Relaxed point defects in ZnMg2O3 (I4/mmm)

Each is one defect in a periodic cell, named by the atoms that it adds and removes. Nearby atoms may have rearranged, and its site needn't be the most stable one. Unless it was free, the lattice is the bulk crystal's, which may come from another functional.

One interstitial H atom (HMg26O39Zn13, charge +1), loosely relaxed in r2SCAN:
79
Lattice="-7.4784 1.4957 -6.3334 -1.4957 -7.4784 -6.3334 -7.4784 1.4957 6.3334" pbc="T T T"
O -8.952 -5.982 -10.429
O -10.479 -4.477 -8.453
O -7.494 -4.491 -8.469
Mg -5.99 -5.984 -8.429
Mg -8.974 -2.983 -8.423
O -8.98 -5.979 -6.319
O -5.968 -5.982 -6.328
O -2.93 -6.045 -6.279
Zn -13.449 -4.487 -6.332
Zn -10.482 -4.475 -6.322
Zn -7.477 -4.481 -6.332
Zn -4.506 -4.487 -6.34
O -11.986 -2.984 -6.332
O -8.983 -2.973 -6.33
O -5.99 -2.976 -6.336
Zn -10.477 -1.501 -6.343
Zn -7.481 -1.491 -6.328
O -8.912 0.054 -6.285
H -7.995 1.514 -4.882
Mg -5.997 -5.983 -4.236
Mg -3.079 -5.862 -4.174
O -13.481 -4.485 -4.194
O -10.484 -4.484 -4.211
O -7.479 -4.479 -4.217
O -4.509 -4.463 -4.195
O -1.508 -4.497 -4.186
Mg -11.974 -2.994 -4.236
Mg -8.98 -3.011 -4.235
Mg -5.99 -2.983 -4.238
Mg -2.998 -2.972 -4.234
Mg -14.921 -2.948 -4.232
O -13.466 -1.492 -4.199
O -10.491 -1.515 -4.196
O -7.487 -1.483 -4.186
O -4.488 -1.493 -4.201
Mg -9.054 -0.115 -4.177
Mg -11.975 -0.004 -4.239
Mg -5.944 -0.039 -4.231
O -10.433 1.496 -4.183
O -5.994 -5.982 -2.141
Mg -10.49 -4.475 -2.126
Mg -7.456 -4.46 -2.143
Mg -4.508 -4.471 -2.081
O -11.973 -2.999 -2.123
O -8.982 -3.004 -2.132
O -5.986 -2.98 -2.131
O -2.994 -2.984 -2.126
Mg -13.47 -1.492 -2.095
Mg -10.486 -1.514 -2.081
Mg -7.481 -1.497 -2.089
Mg -4.485 -1.488 -2.093
Mg -1.515 -1.509 -2.127
O -14.963 0.012 -2.136
O -11.965 -0.006 -2.139
O -8.983 -0.008 -2.119
O -5.993 0.012 -2.133
O -2.983 0.002 -2.128
Mg -13.438 1.468 -2.143
Mg -10.476 1.497 -2.093
Mg -7.498 1.498 -2.014
Zn -8.892 -5.987 -0.296
O -7.498 -4.509 -0.002
Zn -8.979 -2.998 0.007
Zn -5.986 -2.979 -0.003
O -10.485 -1.523 0.005
O -7.483 -1.505 0.003
O -4.467 -1.495 0.003
Zn -11.965 -0.003 -0.011
Zn -8.988 -0.011 0.011
Zn -5.98 -0.004 0.003
Zn -2.977 -0.001 0.014
O -13.475 1.52 -0.002
O -10.479 1.49 -0.001
Mg -7.488 -1.491 2.098
O -8.985 -0.006 2.121
O -5.974 -0.007 2.116
Mg -10.471 1.5 2.099
Mg -7.484 1.493 2.074
O -7.48 1.495 4.106

One interstitial H atom (HMg26O39Zn13, charge -1), loosely relaxed in r2SCAN:
79
Lattice="-7.4784 1.4957 -6.3334 -1.4957 -7.4784 -6.3334 -7.4784 1.4957 6.3334" pbc="T T T"
Mg -5.986 -5.984 -8.454
O -10.494 -4.478 -8.48
O -7.469 -4.48 -8.483
Mg -8.98 -2.995 -8.431
O -5.989 -5.998 -6.348
O -2.995 -5.972 -6.337
Zn -13.464 -4.527 -6.349
Zn -4.489 -4.487 -6.341
Zn -10.503 -4.41 -6.329
Zn -7.446 -4.407 -6.33
O -11.964 -2.995 -6.348
O -5.98 -3.001 -6.338
O -8.979 -2.839 -6.343
Zn -10.471 -1.453 -6.348
Zn -7.481 -1.473 -6.338
O -8.974 0.052 -6.35
Zn -7.48 1.472 -6.337
O -8.971 -5.564 -6.235
Mg -8.972 -5.927 -4.254
Mg -5.991 -5.971 -4.248
Mg -2.991 -5.998 -4.218
O -13.442 -4.494 -4.221
O -10.499 -4.453 -4.16
O -7.447 -4.453 -4.154
O -4.487 -4.486 -4.222
O -1.526 -4.518 -4.158
Mg -14.962 -3.012 -4.233
Mg -11.965 -2.992 -4.218
Mg -8.969 -2.971 -4.233
Mg -5.983 -2.976 -4.217
Mg -2.984 -3.002 -4.246
O -13.431 -1.531 -4.162
O -10.489 -1.49 -4.222
O -7.473 -1.489 -4.192
O -4.467 -1.508 -4.229
Mg -11.973 -0.007 -4.247
Mg -8.976 0.006 -4.245
Mg -5.983 -0.005 -4.244
O -10.492 1.51 -4.229
O -7.484 1.489 -4.192
O -5.981 -6 -2.155
O -2.993 -2.974 -2.154
O -14.958 0.007 -2.162
O -11.986 0.002 -2.152
O -9.067 0.002 -2.238
O -5.894 -0.001 -2.234
O -2.972 0.002 -2.15
Mg -10.467 -4.481 -2.108
Mg -7.472 -4.482 -2.095
Mg -4.486 -4.488 -2.129
O -11.966 -2.99 -2.117
O -8.982 -2.994 -2.149
O -5.956 -3.001 -2.147
Mg -13.464 -1.498 -2.112
Mg -10.469 -1.492 -2.121
Mg -4.482 -1.49 -2.125
Mg -1.487 -1.489 -2.128
Mg -13.472 1.491 -2.13
Mg -10.475 1.492 -2.128
Mg -7.476 -1.474 -2.019
Mg -7.48 1.474 -2.021
H -7.494 0.001 -0.641
O -7.478 -4.64 -0.008
Zn -9.002 -3.069 0.003
Zn -5.944 -3.079 0.004
O -10.466 -1.479 -0.014
O -4.488 -1.484 -0.015
Zn -11.959 -0.009 -0.016
Zn -8.972 0.001 0.002
Zn -5.994 -0.002 -0.005
Zn -3.005 0.011 -0.014
O -13.464 1.445 -0.018
O -10.47 1.482 -0.015
O -7.468 -1.919 0.098
Mg -7.479 -1.551 2.078
O -8.96 0.002 2.094
O -5.998 0 2.09
Mg -10.464 1.503 2.09
O -7.479 1.492 4.171

One interstitial H atom (HMg26O39Zn13, atomic moments summing to 0.9 μB), loosely relaxed in r2SCAN:
79
Lattice="-7.4784 1.4957 -6.3334 -1.4957 -7.4784 -6.3334 -7.4784 1.4957 6.3334" pbc="T T T"
Mg -5.98 -5.976 -8.45
O -10.483 -4.475 -8.481
O -7.473 -4.481 -8.481
Mg -8.977 -5.973 -8.415
Mg -8.973 -2.986 -8.445
O -5.97 -5.985 -6.346
O -2.993 -5.985 -6.343
O -8.978 -5.73 -6.302
Zn -13.47 -4.502 -6.349
Zn -4.489 -4.488 -6.346
Zn -10.496 -4.429 -6.338
Zn -7.453 -4.433 -6.34
O -11.967 -2.989 -6.345
O -5.983 -2.99 -6.344
O -8.973 -2.922 -6.342
Zn -10.46 -1.479 -6.349
Zn -7.481 -1.481 -6.342
O -8.968 0.02 -6.345
Mg -8.973 -5.954 -4.251
Mg -5.981 -5.973 -4.242
Mg -2.99 -5.989 -4.233
O -13.459 -4.492 -4.211
O -10.488 -4.472 -4.194
O -7.464 -4.472 -4.194
O -4.488 -4.488 -4.215
O -1.51 -4.501 -4.195
Mg -14.957 -2.998 -4.237
Mg -11.966 -2.991 -4.233
Mg -8.974 -2.984 -4.235
Mg -5.985 -2.984 -4.233
Mg -2.995 -3.003 -4.242
O -13.443 -1.508 -4.196
O -10.472 -1.49 -4.211
O -7.478 -1.493 -4.194
O -4.482 -1.499 -4.214
Mg -11.958 -0.007 -4.239
Mg -8.969 0.004 -4.236
Mg -5.989 -0.004 -4.236
O -10.474 1.499 -4.215
O -7.478 1.492 -4.194
O -5.983 -5.99 -2.155
O -2.989 -2.983 -2.155
O -14.952 0.007 -2.159
O -9.009 0 -2.156
O -5.951 -0.001 -2.155
Mg -10.468 -4.486 -2.115
Mg -7.479 -4.492 -2.11
Mg -4.487 -4.486 -2.119
O -11.966 -2.992 -2.137
O -8.981 -2.998 -2.146
O -5.97 -3.001 -2.149
Mg -13.463 -1.497 -2.117
Mg -10.474 -1.502 -2.116
Mg -7.477 -1.505 -2.082
Mg -4.482 -1.502 -2.119
Mg -1.489 -1.497 -2.12
O -11.975 0.004 -2.149
O -2.983 -0.004 -2.149
Mg -13.468 1.498 -2.12
Mg -10.475 1.502 -2.12
H -7.484 -0.002 -0.45
O -7.478 -4.555 -0.009
Zn -8.999 -3.047 -0.006
Zn -5.959 -3.042 -0.007
O -7.476 -1.747 0.031
O -10.484 -1.495 -0.012
O -4.47 -1.5 -0.011
Zn -11.99 -0.002 -0.013
Zn -9.097 0.007 0.012
Zn -5.868 -0.006 0.012
Zn -2.968 0 -0.014
O -13.466 1.477 -0.011
O -10.488 1.502 -0.011
Zn -14.953 2.977 -0.008
Mg -7.481 -1.523 2.082
O -8.968 0.003 2.095
O -5.992 -0.002 2.095
Mg -10.478 1.505 2.096
O -7.483 1.49 4.175
